Relaxed crystal structures

Cu3PO4 (P-3m1), relaxed in r2SCAN:
{"group": "P-3m1", "cell": {"a": 6.308, "c": 5.272}, "sites": [["Cu", "6i", 0.1332, 0.8668, 0.2343], ["P", "2d", "1/3", "2/3", 0.8076], ["O", "2d", "1/3", "2/3", 0.0991], ["O", "6i", 0.2018, 0.7982, 0.6999]]}
